Relaxed structures: P21/m ZrS3(001) on R-3c Al2O3(01-12)

4 cells of ZrS3(001) on 3 of Al2O3(01-12), with [100] along [01-1-1]; the film is strained by −0.5% and −2.1% in the plane and +1.1% along its normal. The learned potential PET-MAD placed the film on the substrate, for up to three pairs of terminations. DFT then relaxed up to 6 Å on each side of the interface, with the rest of the substrate held and the rest of the film rigid, and the same atoms of each slab alone.

The interface (60 Al, 90 O, 72 S and 24 Zr atoms), relaxed in r2SCAN+rVV10:
246
Lattice="0 5.1145 0 -14.2472 0 0 0 0 56" pbc="T T F"
O -11.106 1.017 6.703
O -6.357 1.017 6.703
O -1.608 1.017 6.703
O -10.264 3.575 6.705
O -5.515 3.575 6.705
O -0.766 3.575 6.705
Al -9.633 0.123 7.112
Al -4.884 0.123 7.112
Al -0.135 0.123 7.112
Al -11.737 2.68 7.112
Al -6.988 2.68 7.112
Al -2.239 2.68 7.112
O -13.317 1.597 7.618
O -8.568 1.597 7.618
O -3.819 1.597 7.618
O -12.803 4.154 7.618
O -8.053 4.154 7.618
O -3.304 4.154 7.618
Al -11.89 0.474 8.393
Al -7.141 0.474 8.393
Al -2.392 0.474 8.393
Al -14.229 3.032 8.394
Al -9.48 3.032 8.394
Al -4.731 3.032 8.394
O -11.137 2.291 8.842
O -6.388 2.291 8.842
O -1.639 2.291 8.842
O -10.233 4.849 8.843
O -5.484 4.849 8.843
O -0.735 4.849 8.843
O -12.609 0.562 10.119
O -7.86 0.562 10.119
O -3.111 0.562 10.119
O -13.511 3.118 10.119
O -8.762 3.118 10.119
O -4.013 3.118 10.119
Al -11.872 2.348 10.505
Al -7.122 2.348 10.505
Al -2.373 2.348 10.505
Al -9.499 4.905 10.506
Al -4.75 4.905 10.506
Al -0.001 4.905 10.506
O -10.418 1.233 11.213
O -5.669 1.233 11.213
O -0.92 1.233 11.213
O -10.953 3.791 11.213
O -6.203 3.791 11.213
O -1.454 3.791 11.213
Al -11.873 0.119 11.921
Al -7.124 0.119 11.921
Al -2.374 0.119 11.921
Al -9.498 2.676 11.921
Al -4.749 2.676 11.921
Al 0 2.676 11.921
O -12.6 1.909 12.276
O -7.851 1.909 12.276
O -3.102 1.909 12.276
O -13.52 4.466 12.276
O -8.771 4.466 12.276
O -4.022 4.466 12.276
O -11.145 0.206 13.621
O -6.396 0.206 13.621
O -1.647 0.206 13.621
O -10.225 2.763 13.621
O -5.476 2.763 13.621
O -0.727 2.763 13.621
Al -11.873 1.996 13.976
Al -7.124 1.996 13.976
Al -2.374 1.996 13.976
Al -9.498 4.553 13.976
Al -4.749 4.553 13.976
Al 0 4.553 13.976
O -13.327 0.881 14.684
O -8.578 0.881 14.684
O -3.829 0.881 14.684
O -12.793 3.438 14.684
O -8.044 3.438 14.684
O -3.295 3.438 14.684
Al -9.498 2.323 15.392
Al -4.749 2.323 15.392
Al 0 2.323 15.392
Al -11.873 4.881 15.392
Al -7.124 4.881 15.392
Al -2.374 4.881 15.392
O -11.145 1.556 15.748
O -6.396 1.556 15.748
O -1.647 1.556 15.748
O -10.225 4.114 15.748
O -5.476 4.114 15.748
O -0.727 4.114 15.748
O -13.52 2.411 17.093
O -8.771 2.411 17.093
O -4.022 2.411 17.093
O -12.6 4.968 17.093
O -7.851 4.968 17.093
O -3.102 4.968 17.093
Al -11.873 1.643 17.448
Al -7.124 1.643 17.448
Al -2.374 1.643 17.448
Al -9.498 4.201 17.448
Al -4.749 4.201 17.448
Al 0 4.201 17.448
O -10.419 0.527 18.14
O -5.669 0.528 18.143
O -0.919 0.527 18.14
O -10.953 3.084 18.139
O -6.204 3.085 18.142
O -1.453 3.084 18.142
Al -9.495 1.966 18.85
Al -4.749 1.969 18.858
Al -0.002 1.967 18.858
Al -11.874 4.522 18.852
Al -7.122 4.526 18.858
Al -2.377 4.524 18.852
O -12.608 1.198 19.247
O -7.854 1.2 19.247
O -3.106 1.201 19.241
O -8.764 3.759 19.242
O -4.018 3.758 19.243
O -13.514 3.755 19.25
O -10.232 2.019 20.509
O -5.472 2.026 20.526
O -0.727 2.015 20.527
O -11.141 4.572 20.515
O -6.399 4.578 20.528
O -1.644 4.575 20.513
Al -11.891 1.284 20.965
Al -7.115 1.28 20.969
Al -2.389 1.28 20.961
Al -14.242 3.835 20.973
Al -9.475 3.845 20.96
Al -4.75 3.835 20.967
O -8.562 0.164 21.742
O -3.824 0.157 21.726
O -8.047 2.717 21.732
O -3.307 2.716 21.731
O -13.319 0.158 21.754
O -12.806 2.717 21.753
Al -9.61 1.643 22.226
Al -11.742 4.189 22.246
Al -2.271 4.193 22.24
Al -4.853 1.646 22.289
Al -0.136 1.636 22.285
Al -7.002 4.198 22.292
O -11.093 0.748 22.624
O -1.63 0.741 22.643
O -6.342 0.755 22.645
O -10.254 3.302 22.637
O -0.789 3.307 22.644
O -5.514 3.31 22.663
S -3.936 1.418 25.145
S -0.241 1.433 25.237
S -7.485 4.537 25.209
S -7.504 1.488 25.347
S -3.84 4.469 25.307
S -11.077 4.552 25.343
S -11.01 1.505 25.426
S -0.309 4.486 25.42
Zr -5.684 0.418 26.844
Zr -9.253 0.412 26.918
Zr -2.1 0.479 26.861
Zr -12.79 0.456 26.962
S -12.8 3.005 27.82
S -9.234 2.983 27.802
S -5.674 2.985 27.771
S -2.115 3.014 27.778
S -3.9 0.446 28.743
S -11.002 0.436 28.832
S -7.431 0.428 28.773
S -0.369 0.452 28.801
Zr -11.018 2.997 29.684
Zr -7.456 2.997 29.684
Zr -3.894 2.997 29.684
Zr -0.332 2.997 29.684
S -12.798 1.973 31.286
S -9.237 1.973 31.286
S -5.675 1.973 31.286
S -2.113 1.973 31.286
S -12.799 4.038 31.268
S -9.237 4.038 31.268
S -5.675 4.038 31.268
S -2.113 4.038 31.268
S -11.018 0.304 34.342
S -7.456 0.304 34.342
S -3.894 0.304 34.342
S -0.332 0.304 34.342
S -11.018 3.354 34.361
S -7.456 3.354 34.361
S -3.894 3.354 34.361
S -0.332 3.354 34.361
Zr -12.799 4.395 35.944
Zr -9.237 4.395 35.944
Zr -5.675 4.395 35.944
Zr -2.113 4.395 35.944
S -12.799 1.837 36.843
S -9.237 1.837 36.843
S -5.675 1.837 36.843
S -2.113 1.837 36.843
S -11.018 4.396 37.834
S -7.456 4.396 37.834
S -3.894 4.396 37.834
S -0.332 4.396 37.834
Zr -11.018 1.837 38.732
Zr -7.456 1.837 38.732
Zr -3.894 1.837 38.732
Zr -0.332 1.837 38.732
S -12.798 0.814 40.334
S -9.237 0.814 40.334
S -5.675 0.814 40.334
S -2.113 0.814 40.334
S -12.799 2.878 40.316
S -9.237 2.878 40.316
S -5.675 2.878 40.316
S -2.113 2.878 40.316
S -11.018 2.194 43.409
S -7.456 2.194 43.409
S -3.894 2.194 43.409
S -0.332 2.194 43.409
S -11.018 4.259 43.39
S -7.456 4.259 43.39
S -3.894 4.259 43.39
S -0.332 4.259 43.39
Zr -12.799 3.236 44.992
Zr -9.237 3.236 44.992
Zr -5.675 3.236 44.992
Zr -2.113 3.236 44.992
S -12.799 0.678 45.899
S -9.237 0.678 45.899
S -5.676 0.678 45.899
S -2.114 0.678 45.899
S -11.018 3.236 46.874
S -7.456 3.236 46.874
S -3.895 3.236 46.874
S -0.333 3.236 46.874
Zr -11.019 0.679 47.785
Zr -7.458 0.679 47.785
Zr -3.896 0.679 47.785
Zr -0.334 0.679 47.785
S -12.804 1.712 49.379
S -9.242 1.712 49.379
S -5.681 1.712 49.379
S -2.119 1.712 49.379
S -12.797 4.762 49.385
S -9.235 4.762 49.385
S -5.673 4.762 49.385
S -2.112 4.762 49.385

The strained slab of P21/m ZrS3(001) alone (72 S and 24 Zr atoms), relaxed in r2SCAN+rVV10:
96
Lattice="0 5.1145 0 -14.2472 0 0 0 0 38.4" pbc="T T F"
S -11.021 1.469 7.169
S -7.459 1.469 7.17
S -3.898 1.469 7.169
S -0.336 1.469 7.169
S -11.018 4.511 7.166
S -7.456 4.511 7.166
S -3.894 4.511 7.166
S -0.332 4.511 7.166
Zr -12.8 0.431 8.758
Zr -9.238 0.431 8.758
Zr -5.677 0.431 8.758
Zr -2.115 0.432 8.758
S -12.8 2.988 9.657
S -9.238 2.989 9.657
S -5.676 2.989 9.657
S -2.114 2.989 9.657
S -11.019 0.432 10.648
S -7.457 0.432 10.648
S -3.896 0.432 10.648
S -0.334 0.432 10.648
Zr -11.019 2.989 11.546
Zr -7.457 2.989 11.546
Zr -3.895 2.989 11.546
Zr -0.333 2.989 11.546
S -12.799 1.965 13.147
S -9.238 1.965 13.147
S -5.676 1.965 13.147
S -2.114 1.965 13.147
S -12.8 4.029 13.129
S -9.238 4.029 13.129
S -5.676 4.029 13.129
S -2.114 4.029 13.129
S -11.018 0.296 16.203
S -7.457 0.296 16.203
S -3.895 0.296 16.203
S -0.333 0.296 16.203
S -11.019 3.346 16.222
S -7.457 3.346 16.222
S -3.895 3.346 16.222
S -0.333 3.346 16.222
Zr -12.8 4.387 17.806
Zr -9.238 4.387 17.806
Zr -5.676 4.387 17.806
Zr -2.114 4.387 17.806
S -12.8 1.829 18.704
S -9.238 1.829 18.704
S -5.676 1.829 18.704
S -2.114 1.829 18.704
S -11.019 4.388 19.696
S -7.457 4.388 19.696
S -3.895 4.388 19.696
S -0.333 4.388 19.696
Zr -11.019 1.829 20.594
Zr -7.457 1.829 20.594
Zr -3.895 1.829 20.594
Zr -0.333 1.829 20.594
S -12.799 0.805 22.195
S -9.238 0.805 22.195
S -5.676 0.805 22.195
S -2.114 0.805 22.195
S -12.8 2.87 22.177
S -9.238 2.87 22.177
S -5.676 2.87 22.177
S -2.114 2.87 22.177
S -11.019 2.186 25.271
S -7.457 2.186 25.271
S -3.895 2.186 25.271
S -0.333 2.186 25.271
S -11.018 4.251 25.252
S -7.457 4.251 25.252
S -3.895 4.251 25.252
S -0.333 4.251 25.252
Zr -12.8 3.228 26.854
Zr -9.238 3.228 26.854
Zr -5.676 3.228 26.854
Zr -2.114 3.228 26.854
S -12.8 0.669 27.76
S -9.238 0.669 27.76
S -5.676 0.669 27.76
S -2.115 0.669 27.76
S -11.019 3.228 28.736
S -7.457 3.228 28.736
S -3.895 3.228 28.736
S -0.334 3.228 28.736
Zr -11.02 0.671 29.646
Zr -7.458 0.671 29.646
Zr -3.897 0.671 29.646
Zr -0.335 0.671 29.646
S -12.805 1.704 31.24
S -9.243 1.704 31.24
S -5.681 1.704 31.24
S -2.12 1.704 31.24
S -12.798 4.754 31.247
S -9.236 4.754 31.247
S -5.674 4.754 31.247
S -2.112 4.754 31.247
